Relaxed structures from a DFT study of these cases:
- tricarbonyl(trimethylenemethane)ruthenium adsorbed on a full inhibitor layer of 1,3-dimethylimidazol-2-ylidene (bound by IMe → C5H7N2* + ½ H2; 3.8 per nm²) on bare Ru(0001)
- the reaction Ru(tmm)(CO)3 → Ru(tmm)(CO)2* + CO* (Ru(tmm)(CO)3 = tricarbonyl(trimethylenemethane)ruthenium) at a full inhibitor layer of 1,3-dimethylimidazol-2-ylidene (bound by IMe → C5H7N2* + ½ H2; 3.8 per nm²) on bare Ru(0001)
- the reaction Ru(tmm)(CO)3 → C7H5O3Ru* + H* (by C-H scission; Ru(tmm)(CO)3 = tricarbonyl(trimethylenemethane)ruthenium) at a full inhibitor layer of 1,3-dimethylimidazol-2-ylidene (bound by IMe → C5H7N2* + ½ H2; 3.8 per nm²) on bare Ru(0001)
- the reaction [C5H7N2]* + Ru(tmm)(CO)3 → [C5H7N2]Ru(tmm)(CO)2* + CO (Ru(tmm)(CO)3 = tricarbonyl(trimethylenemethane)ruthenium) at a full inhibitor layer of 1,3-dimethylimidazol-2-ylidene (bound by IMe → C5H7N2* + ½ H2; 3.8 per nm²) on bare Ru(0001)
- tricarbonyl(trimethylenemethane)ruthenium adsorbed on a full inhibitor layer of 1,3-dimethylimidazol-2-ylidene (bound by IMe → C5H7N2* + ½ H2; 3.8 per nm²), less one molecule per cell, on bare Ru(0001)
- the reaction Ru(tmm)(CO)3 → C7H5O3Ru* + H* (by C-H scission; Ru(tmm)(CO)3 = tricarbonyl(trimethylenemethane)ruthenium) at a full inhibitor layer of 1,3-dimethylimidazol-2-ylidene (bound by IMe → C5H7N2* + ½ H2; 3.8 per nm²), less one molecule per cell, on bare Ru(0001)
- the reaction [C5H7N2]* + Ru(tmm)(CO)3 → [C5H7N2]Ru(tmm)(CO)2* + CO (Ru(tmm)(CO)3 = tricarbonyl(trimethylenemethane)ruthenium) at a full inhibitor layer of 1,3-dimethylimidazol-2-ylidene (bound by IMe → C5H7N2* + ½ H2; 3.8 per nm²), less one molecule per cell, on bare Ru(0001)

They can include metastable forms and reference structures, such as a clean host or a free molecule. Learned potentials proposed many of the starting structures, and made any amorphous part.

A slab (C32H41N10O3Ru101), relaxed in r2SCAN+rVV10 with the first 50 atoms held:
187
Lattice="13.485 0 0 -6.7425 11.6784 0 0 0 30" pbc="T T F"
Ru 0 1.557 6
Ru 2.697 1.557 6
Ru 5.394 1.557 6
Ru 8.091 1.557 6
Ru 10.788 1.557 6
Ru -1.349 3.893 6
Ru 1.348 3.893 6
Ru 4.045 3.893 6
Ru 6.742 3.893 6
Ru 9.439 3.893 6
Ru -2.697 6.229 6
Ru 0 6.229 6
Ru 2.697 6.229 6
Ru 5.394 6.229 6
Ru 8.091 6.229 6
Ru -4.046 8.564 6
Ru -1.349 8.564 6
Ru 1.348 8.564 6
Ru 4.045 8.564 6
Ru 6.742 8.564 6
Ru -5.394 10.9 6
Ru -2.697 10.9 6
Ru 0 10.9 6
Ru 2.697 10.9 6
Ru 5.394 10.9 6
Ru 1.348 0.779 8.126
Ru 4.045 0.779 8.126
Ru 6.742 0.779 8.126
Ru 9.439 0.779 8.126
Ru 12.136 0.779 8.126
Ru 0 3.114 8.126
Ru 2.697 3.114 8.126
Ru 5.394 3.114 8.126
Ru 8.091 3.114 8.126
Ru 10.788 3.114 8.126
Ru -1.349 5.45 8.126
Ru 1.348 5.45 8.126
Ru 4.045 5.45 8.126
Ru 6.742 5.45 8.126
Ru 9.439 5.45 8.126
Ru -2.697 7.786 8.126
Ru 0 7.786 8.126
Ru 2.697 7.786 8.126
Ru 5.394 7.786 8.126
Ru 8.091 7.786 8.126
Ru -4.046 10.121 8.126
Ru -1.349 10.121 8.126
Ru 1.348 10.121 8.126
Ru 4.045 10.121 8.126
Ru 6.742 10.121 8.126
Ru -0.009 1.569 10.241
Ru 2.704 1.557 10.24
Ru 8.089 1.558 10.236
Ru 10.769 1.58 10.247
Ru 1.353 3.894 10.225
Ru 9.45 3.893 10.25
Ru -2.684 6.218 10.229
Ru 2.702 6.209 10.238
Ru 5.385 6.222 10.247
Ru 8.082 6.236 10.24
Ru 4.047 8.542 10.23
Ru -4.036 8.571 10.241
Ru -1.346 8.572 10.231
Ru 1.347 8.561 10.249
Ru 6.753 8.568 10.233
Ru -5.38 10.903 10.237
Ru -2.69 10.908 10.226
Ru 5.386 10.906 10.24
Ru 5.411 1.553 10.264
Ru -1.357 3.878 10.259
Ru 4.057 3.895 10.254
Ru 6.752 3.877 10.267
Ru -0.006 6.199 10.265
Ru 0.015 10.912 10.256
Ru 2.678 10.91 10.256
Ru 1.393 0.799 12.248
Ru 2.696 7.736 12.248
Ru 4.036 10.095 12.246
Ru 12.169 0.716 12.279
Ru 4.051 0.799 12.273
Ru 9.421 0.756 12.345
Ru 2.737 3.116 12.267
Ru 5.387 3.09 12.29
Ru 1.355 5.415 12.28
Ru 6.723 5.462 12.298
Ru 9.459 5.463 12.33
Ru -2.668 7.807 12.276
Ru 0.007 7.77 12.258
Ru 5.368 7.83 12.292
Ru 8.083 7.822 12.286
Ru -1.322 10.097 12.291
Ru 6.74 10.15 12.265
Ru 6.706 0.764 12.45
Ru 0.063 3.057 12.408
Ru 8.141 3.161 12.394
Ru -1.276 5.417 12.398
Ru 1.394 10.041 12.376
Ru -4.051 10.141 12.363
Ru 10.837 3.064 12.508
Ru 4.052 5.458 12.455
C -2.488 6.184 13.83
C 8.157 4.647 13.902
C 12.909 0.033 14.168
C 0.374 2.369 14.311
O -2.387 7.345 14.336
C 4.954 8.196 14.342
H 6.764 10.765 14.272
C 9.472 0.489 14.432
O 7.119 5.169 14.393
H 1.115 7.213 14.356
C 8.123 7.826 14.377
C -1.155 9.758 14.361
C 1.866 9.822 14.413
C -4.345 10.086 14.399
C 6.391 0.428 14.485
H 4.103 0.539 14.542
C 11.049 2.883 14.472
C 4.279 5.781 14.486
H 4.099 8.863 14.523
H 6.177 3.08 14.596
H 3.134 3.395 14.636
H 8.877 7.086 14.605
H -0.513 8.911 14.598
H 10.487 0.678 14.73
H 1.674 4.828 14.697
N 0.189 1.097 14.836
Ru 10.045 4.633 14.769
H 7.202 7.477 14.832
H 5.807 8.677 14.823
H -2.13 9.51 14.764
H 5.289 11.519 14.794
H 8.86 1.247 14.92
H 2.562 1.293 14.958
N -4.956 9.049 15.033
N 2.413 10.892 15.041
H -0.042 5.036 15.052
N 4.697 6.953 15.061
N -0.681 10.922 15.078
H 7.794 2.863 15.232
C 3.299 0.568 15.285
O 11.455 2.204 15.359
C 6.746 2.676 15.436
N 0.694 3.121 15.408
C 0.872 4.55 15.392
C 1.282 7.532 15.396
N 1.794 8.879 15.423
N -4.022 10.941 15.424
N 6.494 1.277 15.554
H 4.513 2.873 15.58
C 3.69 3.577 15.559
N 4.147 4.94 15.569
H 2.024 6.868 15.841
H 0.338 7.462 15.945
H 3.724 0.861 16.243
C 0.34 1.109 16.204
H 6.452 3.189 16.352
H 3.054 3.401 16.426
H 1.125 4.877 16.401
H -1.521 5.894 16.447
C 9.361 6.005 16.437
C 4.842 6.835 16.422
H -3.632 6.969 16.393
C -4.998 9.237 16.397
C 2.687 10.645 16.364
C -0.728 11.021 16.447
C -2.005 4.926 16.499
H 8.282 5.993 16.542
C 0.662 2.368 16.565
C 2.297 9.375 16.606
C -4.403 10.428 16.644
H -1.392 4.053 16.673
C 4.498 5.568 16.747
H 0.174 0.224 16.791
C 6.294 0.632 16.754
C 9.439 3.65 16.8
C 10.115 4.888 16.876
H 9.974 2.724 16.957
H 8.382 3.664 17.018
H 5.17 7.663 17.027
H 3.126 11.398 16.996
H 8.07 8.498 17.058
H -0.98 10.176 17.064
H 0.836 2.804 17.534
H 2.33 8.772 17.497
H -4.229 10.962 17.562
H 6.368 1.149 17.696
H 4.485 5.053 17.693

A slab (C32H41N10O3Ru101), relaxed in r2SCAN+rVV10 with the first 50 atoms held:
187
Lattice="13.485 0 0 -6.7425 11.6784 0 0 0 30" pbc="T T F"
Ru 0 1.557 6
Ru 2.697 1.557 6
Ru 5.394 1.557 6
Ru 8.091 1.557 6
Ru 10.788 1.557 6
Ru -1.349 3.893 6
Ru 1.348 3.893 6
Ru 4.045 3.893 6
Ru 6.742 3.893 6
Ru 9.439 3.893 6
Ru -2.697 6.229 6
Ru 0 6.229 6
Ru 2.697 6.229 6
Ru 5.394 6.229 6
Ru 8.091 6.229 6
Ru -4.046 8.564 6
Ru -1.349 8.564 6
Ru 1.348 8.564 6
Ru 4.045 8.564 6
Ru 6.742 8.564 6
Ru -5.394 10.9 6
Ru -2.697 10.9 6
Ru 0 10.9 6
Ru 2.697 10.9 6
Ru 5.394 10.9 6
Ru 1.348 0.779 8.126
Ru 4.045 0.779 8.126
Ru 6.742 0.779 8.126
Ru 9.439 0.779 8.126
Ru 12.136 0.779 8.126
Ru 0 3.114 8.126
Ru 2.697 3.114 8.126
Ru 5.394 3.114 8.126
Ru 8.091 3.114 8.126
Ru 10.788 3.114 8.126
Ru -1.349 5.45 8.126
Ru 1.348 5.45 8.126
Ru 4.045 5.45 8.126
Ru 6.742 5.45 8.126
Ru 9.439 5.45 8.126
Ru -2.697 7.786 8.126
Ru 0 7.786 8.126
Ru 2.697 7.786 8.126
Ru 5.394 7.786 8.126
Ru 8.091 7.786 8.126
Ru -4.046 10.121 8.126
Ru -1.349 10.121 8.126
Ru 1.348 10.121 8.126
Ru 4.045 10.121 8.126
Ru 6.742 10.121 8.126
Ru 8.082 1.542 10.249
Ru -0.001 1.559 10.245
Ru 10.796 1.56 10.232
Ru 1.355 3.896 10.224
Ru 4.045 3.895 10.245
Ru -2.689 6.215 10.223
Ru 2.703 6.22 10.246
Ru 5.393 6.225 10.237
Ru 8.091 6.22 10.242
Ru 4.042 8.545 10.239
Ru 6.752 8.565 10.23
Ru -5.381 10.9 10.248
Ru -2.69 10.899 10.238
Ru 2.682 10.904 10.246
Ru 5.389 10.903 10.249
Ru 5.399 1.549 10.262
Ru 2.695 1.553 10.252
Ru -1.35 3.898 10.251
Ru 6.734 3.893 10.253
Ru 9.451 3.892 10.261
Ru -0.007 6.216 10.262
Ru -4.032 8.565 10.255
Ru -1.348 8.57 10.252
Ru 1.344 8.571 10.252
Ru 0.008 10.909 10.273
Ru 1.378 0.802 12.261
Ru 4.036 0.791 12.278
Ru 9.459 0.81 12.307
Ru 12.172 0.751 12.316
Ru 2.717 3.107 12.265
Ru 5.377 3.112 12.281
Ru 8.091 3.121 12.29
Ru 10.809 3.088 12.287
Ru 1.342 5.446 12.285
Ru 6.751 5.432 12.3
Ru -2.68 7.758 12.314
Ru 0.021 7.784 12.273
Ru 2.684 7.758 12.261
Ru 5.362 7.828 12.302
Ru 8.071 7.779 12.301
Ru -1.345 10.11 12.336
Ru 4.044 10.109 12.26
Ru 6.748 10.112 12.259
Ru 0.022 3.092 12.395
Ru -1.298 5.432 12.377
Ru 9.434 5.422 12.383
Ru 4.087 5.453 12.428
Ru -4.082 10.13 12.407
Ru 1.411 10.105 12.416
Ru 6.694 0.807 12.453
H 8.127 4.711 13.417
C -2.714 6.116 13.787
H -2.698 7.301 14.049
C 12.653 0.427 14.369
C 9.49 0.919 14.404
C 0.031 2.77 14.407
C 4.374 5.729 14.443
C 8.039 7.692 14.407
C 4.912 8.171 14.355
C -4.613 10.04 14.419
C -1.281 9.999 14.444
C 1.947 10.218 14.433
C 6.348 0.674 14.532
H 1.881 4.812 14.485
H 4.045 8.824 14.536
H 6.729 11.381 14.51
H 7.043 3.275 14.6
H 3.698 0.586 14.729
H 8.699 1.59 14.717
H 4.671 2.961 14.747
H 0.647 7.803 14.653
H 10.42 1.319 14.807
H 8.857 7.062 14.771
H 7.128 7.246 14.808
H 5.752 8.668 14.845
H -0.589 9.219 14.758
H -2.265 9.726 14.827
H 11.803 0.001 14.908
H 2.088 1.297 14.901
H 9.902 3.779 14.904
H 0.33 5.581 14.862
H 2.96 3.266 14.957
H 2.285 7.299 15.048
N 8.207 9 15.013
N 2.506 11.311 15.042
N -0.424 1.654 15.057
C -2.329 5.525 15.064
N 4.668 6.916 15.061
N -0.876 11.22 15.128
C 1.072 4.874 15.229
C 2.799 0.6 15.351
C 3.942 3.453 15.395
N 0.478 3.577 15.422
C 1.454 7.927 15.378
N -4.502 10.956 15.442
C 10.65 4.262 15.531
N 4.218 4.861 15.5
N 1.849 9.31 15.468
N 6.543 1.521 15.609
C 7.044 2.878 15.618
H -1.308 7.266 15.86
H 8.055 2.926 16.026
H 11.328 3.586 16.039
C -1.572 6.233 16.074
H 6.401 3.503 16.235
H 1.493 5.218 16.175
C 7.89 9.274 16.323
H 3.06 0.931 16.356
C -0.279 1.775 16.422
H 3.987 3.016 16.394
C 4.658 6.796 16.432
H 1.111 7.598 16.359
C 2.746 11.089 16.378
C -0.965 11.345 16.494
H -0.813 5.688 16.62
C 2.341 9.827 16.647
C -5.112 10.509 16.593
C 0.286 2.986 16.655
C 4.373 5.503 16.711
C 6.203 0.913 16.798
H 7.405 8.545 16.948
H 9.9 0.178 17.012
Ru 9.995 5.835 16.988
H 12.897 0.996 17.096
H 4.879 7.629 17.076
H -1.336 10.543 17.111
C 8.174 5.452 17.432
H -5.11 11.09 17.498
H 0.533 3.485 17.577
H 4.332 4.975 17.648
H 2.347 9.255 17.558
H 6.308 1.423 17.741
C -3.411 7.566 17.778
O 7.142 5.238 17.91
O -3.152 8.551 18.324
C -2.74 4.857 18.393
O -2.261 4.279 19.27

A slab (C32H41N10O3Ru101), relaxed in r2SCAN+rVV10 with the first 50 atoms held:
187
Lattice="13.485 0 0 -6.7425 11.6784 0 0 0 30" pbc="T T F"
Ru 0 1.557 6
Ru 2.697 1.557 6
Ru 5.394 1.557 6
Ru 8.091 1.557 6
Ru 10.788 1.557 6
Ru -1.349 3.893 6
Ru 1.348 3.893 6
Ru 4.045 3.893 6
Ru 6.742 3.893 6
Ru 9.439 3.893 6
Ru -2.697 6.229 6
Ru 0 6.229 6
Ru 2.697 6.229 6
Ru 5.394 6.229 6
Ru 8.091 6.229 6
Ru -4.046 8.564 6
Ru -1.349 8.564 6
Ru 1.348 8.564 6
Ru 4.045 8.564 6
Ru 6.742 8.564 6
Ru -5.394 10.9 6
Ru -2.697 10.9 6
Ru 0 10.9 6
Ru 2.697 10.9 6
Ru 5.394 10.9 6
Ru 1.348 0.779 8.126
Ru 4.045 0.779 8.126
Ru 6.742 0.779 8.126
Ru 9.439 0.779 8.126
Ru 12.136 0.779 8.126
Ru 0 3.114 8.126
Ru 2.697 3.114 8.126
Ru 5.394 3.114 8.126
Ru 8.091 3.114 8.126
Ru 10.788 3.114 8.126
Ru -1.349 5.45 8.126
Ru 1.348 5.45 8.126
Ru 4.045 5.45 8.126
Ru 6.742 5.45 8.126
Ru 9.439 5.45 8.126
Ru -2.697 7.786 8.126
Ru 0 7.786 8.126
Ru 2.697 7.786 8.126
Ru 5.394 7.786 8.126
Ru 8.091 7.786 8.126
Ru -4.046 10.121 8.126
Ru -1.349 10.121 8.126
Ru 1.348 10.121 8.126
Ru 4.045 10.121 8.126
Ru 6.742 10.121 8.126
Ru 8.082 1.542 10.248
Ru -0.001 1.56 10.245
Ru 10.796 1.56 10.232
Ru 1.355 3.897 10.224
Ru 4.044 3.895 10.244
Ru -2.689 6.215 10.224
Ru 2.703 6.22 10.246
Ru 5.393 6.225 10.236
Ru 8.09 6.22 10.243
Ru 4.042 8.545 10.239
Ru 6.752 8.565 10.23
Ru -5.381 10.901 10.248
Ru -2.691 10.899 10.238
Ru 2.681 10.904 10.247
Ru 5.389 10.903 10.25
Ru 5.399 1.549 10.262
Ru 2.695 1.554 10.252
Ru -1.351 3.899 10.25
Ru 6.734 3.893 10.254
Ru 9.451 3.892 10.26
Ru -0.007 6.216 10.262
Ru -4.032 8.565 10.255
Ru -1.348 8.57 10.253
Ru 1.344 8.571 10.251
Ru 0.008 10.91 10.272
Ru 1.377 0.802 12.261
Ru 4.035 0.791 12.279
Ru 9.458 0.81 12.308
Ru 12.171 0.751 12.316
Ru 2.716 3.107 12.265
Ru 5.377 3.113 12.281
Ru 8.091 3.122 12.291
Ru 10.808 3.088 12.287
Ru 1.342 5.446 12.285
Ru 6.75 5.431 12.301
Ru -2.681 7.758 12.313
Ru 0.021 7.785 12.274
Ru 2.684 7.758 12.261
Ru 5.362 7.828 12.302
Ru 8.071 7.779 12.301
Ru -1.346 10.111 12.337
Ru 4.043 10.108 12.26
Ru 6.748 10.113 12.26
Ru 0.021 3.092 12.394
Ru -1.299 5.433 12.376
Ru 9.437 5.423 12.384
Ru 4.087 5.452 12.429
Ru -4.083 10.13 12.407
Ru 1.41 10.105 12.416
Ru 6.693 0.807 12.453
H 8.125 4.711 13.416
C -2.712 6.114 13.792
H -2.696 7.295 14.053
C 12.649 0.426 14.37
C 9.485 0.92 14.405
C 0.029 2.769 14.406
C 4.372 5.731 14.445
C 8.038 7.691 14.407
C 4.911 8.173 14.355
C -4.617 10.041 14.419
C -1.285 10.001 14.445
C 1.944 10.219 14.433
C 6.344 0.675 14.532
H 1.881 4.812 14.488
H 4.046 8.828 14.535
H 6.721 11.377 14.513
H 7.031 3.279 14.602
H 3.696 0.586 14.732
H 8.694 1.591 14.715
H 4.666 2.965 14.749
H 0.628 7.805 14.668
H 10.415 1.32 14.81
H 8.856 7.062 14.771
H 7.127 7.245 14.808
H 5.751 8.667 14.846
H -0.598 9.219 14.764
H -2.271 9.732 14.825
H 11.795 0.005 14.908
H 2.086 1.297 14.897
H 9.902 3.776 14.909
H 0.326 5.577 14.851
H 2.956 3.268 14.964
H 2.278 7.304 15.016
N 8.205 9 15.014
N 2.5 11.312 15.043
N -0.425 1.653 15.057
C -2.328 5.522 15.068
N 4.662 6.919 15.062
N -0.879 11.221 15.129
C 1.068 4.874 15.226
C 2.795 0.601 15.35
C 3.939 3.456 15.4
N 0.477 3.576 15.421
C 1.454 7.927 15.373
N -4.506 10.957 15.441
C 10.648 4.26 15.537
N 4.213 4.864 15.503
N 1.846 9.31 15.466
N 6.539 1.523 15.609
C 7.038 2.88 15.619
H -1.304 7.259 15.871
H 8.052 2.929 16.021
H 11.327 3.585 16.046
C -1.571 6.227 16.081
H 6.398 3.503 16.241
H 1.481 5.224 16.173
C 7.891 9.273 16.324
H 3.052 0.933 16.356
C -0.277 1.774 16.421
H 3.987 3.019 16.398
C 4.646 6.802 16.433
H 1.138 7.588 16.36
C 2.738 11.09 16.38
C -0.967 11.346 16.494
H -0.815 5.679 16.627
C 2.335 9.827 16.647
C -5.113 10.508 16.594
C 0.288 2.984 16.654
C 4.362 5.509 16.713
C 6.2 0.914 16.799
H 9.89 0.179 17.014
Ru 9.993 5.835 16.983
H 7.408 8.543 16.95
H 12.901 0.994 17.096
H 4.865 7.636 17.076
H -1.336 10.543 17.112
C 8.166 5.464 17.423
H -5.11 11.089 17.499
H 0.538 3.483 17.575
H 2.341 9.254 17.558
H 6.306 1.423 17.742
H 4.318 4.983 17.651
C -3.407 7.569 17.771
O 7.13 5.257 17.896
O -3.145 8.556 18.311
C -2.752 4.848 18.387
O -2.278 4.258 19.258

A slab (C32H41N10O3Ru101), relaxed in r2SCAN+rVV10 with the first 50 atoms held:
187
Lattice="13.485 0 0 -6.7425 11.6784 0 0 0 30" pbc="T T F"
Ru 0 1.557 6
Ru 2.697 1.557 6
Ru 5.394 1.557 6
Ru 8.091 1.557 6
Ru 10.788 1.557 6
Ru -1.349 3.893 6
Ru 1.348 3.893 6
Ru 4.045 3.893 6
Ru 6.742 3.893 6
Ru 9.439 3.893 6
Ru -2.697 6.229 6
Ru 0 6.229 6
Ru 2.697 6.229 6
Ru 5.394 6.229 6
Ru 8.091 6.229 6
Ru -4.046 8.564 6
Ru -1.349 8.564 6
Ru 1.348 8.564 6
Ru 4.045 8.564 6
Ru 6.742 8.564 6
Ru -5.394 10.9 6
Ru -2.697 10.9 6
Ru 0 10.9 6
Ru 2.697 10.9 6
Ru 5.394 10.9 6
Ru 1.348 0.779 8.126
Ru 4.045 0.779 8.126
Ru 6.742 0.779 8.126
Ru 9.439 0.779 8.126
Ru 12.136 0.779 8.126
Ru 0 3.114 8.126
Ru 2.697 3.114 8.126
Ru 5.394 3.114 8.126
Ru 8.091 3.114 8.126
Ru 10.788 3.114 8.126
Ru -1.349 5.45 8.126
Ru 1.348 5.45 8.126
Ru 4.045 5.45 8.126
Ru 6.742 5.45 8.126
Ru 9.439 5.45 8.126
Ru -2.697 7.786 8.126
Ru 0 7.786 8.126
Ru 2.697 7.786 8.126
Ru 5.394 7.786 8.126
Ru 8.091 7.786 8.126
Ru -4.046 10.121 8.126
Ru -1.349 10.121 8.126
Ru 1.348 10.121 8.126
Ru 4.045 10.121 8.126
Ru 6.742 10.121 8.126
Ru 8.09 1.543 10.229
Ru -0.006 1.559 10.242
Ru 10.798 1.568 10.224
Ru -1.355 3.894 10.223
Ru 1.345 3.9 10.231
Ru 4.045 3.897 10.241
Ru 6.734 3.896 10.238
Ru 9.46 3.873 10.25
Ru 2.709 6.219 10.25
Ru 5.387 6.22 10.237
Ru 8.081 6.233 10.247
Ru 4.041 8.543 10.242
Ru -1.346 8.567 10.244
Ru 6.75 8.571 10.23
Ru -5.386 10.904 10.246
Ru -2.69 10.902 10.236
Ru 2.684 10.892 10.243
Ru 5.39 10.901 10.249
Ru 2.696 1.555 10.252
Ru 5.401 1.552 10.255
Ru -2.668 6.214 10.276
Ru -0.009 6.21 10.273
Ru -4.033 8.57 10.253
Ru 1.343 8.569 10.259
Ru 0.007 10.907 10.262
Ru 1.38 0.815 12.262
Ru 4.047 0.795 12.278
Ru 9.477 0.781 12.293
Ru 12.19 0.756 12.332
Ru 2.718 3.104 12.265
Ru 5.394 3.116 12.276
Ru 8.023 3.073 12.31
Ru 1.365 5.435 12.29
Ru 6.721 5.454 12.272
Ru 9.422 5.498 12.273
Ru -2.67 7.782 12.306
Ru 0.013 7.792 12.274
Ru 2.702 7.76 12.262
Ru 5.383 7.817 12.305
Ru 8.088 7.776 12.299
Ru -1.318 10.116 12.328
Ru 4.053 10.114 12.266
Ru 6.749 10.116 12.263
Ru -0.002 3.107 12.384
Ru 10.826 3.102 12.363
Ru -4.077 10.132 12.393
Ru 1.431 10.102 12.404
Ru 6.706 0.81 12.453
Ru 4.101 5.438 12.481
Ru -1.301 5.469 12.556
C 9.393 3.875 13.541
C 12.78 0.475 14.378
C 9.551 0.881 14.391
C -0.003 2.863 14.381
H 2.141 4.529 14.426
O 9.19 4.701 14.445
C -1.809 6.248 14.351
O -2.387 7.353 14.372
C 8.236 7.598 14.395
C 5.116 8.094 14.388
C -1.125 9.947 14.42
C -4.459 9.968 14.418
C 2.109 10.171 14.388
C 6.412 0.65 14.517
H 0.732 5.621 14.52
C 4.493 5.659 14.509
H 2.496 7.373 14.505
H 6.859 11.429 14.519
H 4.097 3.009 14.578
H 6.714 3.36 14.647
H 9.062 6.944 14.648
H 4.277 8.757 14.626
H 3.886 0.524 14.687
H 8.745 1.528 14.71
H -0.432 9.155 14.707
H 10.476 1.311 14.769
H 7.34 7.168 14.846
H 5.996 8.566 14.83
H -2.091 9.66 14.832
H 11.936 0.058 14.936
H 2.255 1.186 14.875
H 0.784 7.664 14.882
N -0.28 1.711 15.046
N -4.982 8.875 15.045
N 2.615 11.271 15.021
C 1.307 4.86 15.059
N 4.893 6.835 15.097
N -0.703 11.157 15.113
C 1.804 7.835 15.228
C 2.995 0.518 15.324
N 0.441 3.736 15.381
N 2.081 9.23 15.393
N -4.255 10.856 15.449
N 6.591 1.497 15.593
C 7.01 2.881 15.585
C 3.982 3.418 15.59
N 4.375 4.806 15.594
H 8.087 2.97 15.692
H 2.946 3.296 15.904
H 9.881 3.381 15.982
H 1.689 5.284 15.986
Ru -1.417 5.289 16.207
H 1.94 7.348 16.192
H 3.265 0.876 16.317
H 4.608 2.857 16.279
C 2.874 11.031 16.349
C 0.087 1.793 16.378
H 6.552 3.403 16.425
H 9.383 5.808 16.405
C -5.09 9.068 16.401
C 4.993 6.723 16.463
C -0.728 11.252 16.482
C 0.565 3.036 16.591
C 2.543 9.741 16.585
C 10.695 3.477 16.675
C -4.639 10.319 16.659
C 6.365 0.844 16.788
C 4.667 5.449 16.779
C -0.691 6.869 16.771
H 11.248 2.58 16.924
H 9.988 0.129 16.997
H -0.058 0.965 17.052
C -3.274 5.82 17.1
H 5.295 7.556 17.075
H 8.044 8.288 17.055
H -0.978 10.403 17.097
O -0.423 7.862 17.326
H 0.917 3.524 17.482
H 2.574 9.143 17.479
C 10.721 4.558 17.592
H -4.541 10.866 17.581
H 6.497 1.339 17.735
H 4.639 4.936 17.725
H -3.223 6.679 17.763
C -1.6 4.685 18.401
H -1.069 3.786 18.696
H -1.509 5.535 19.066
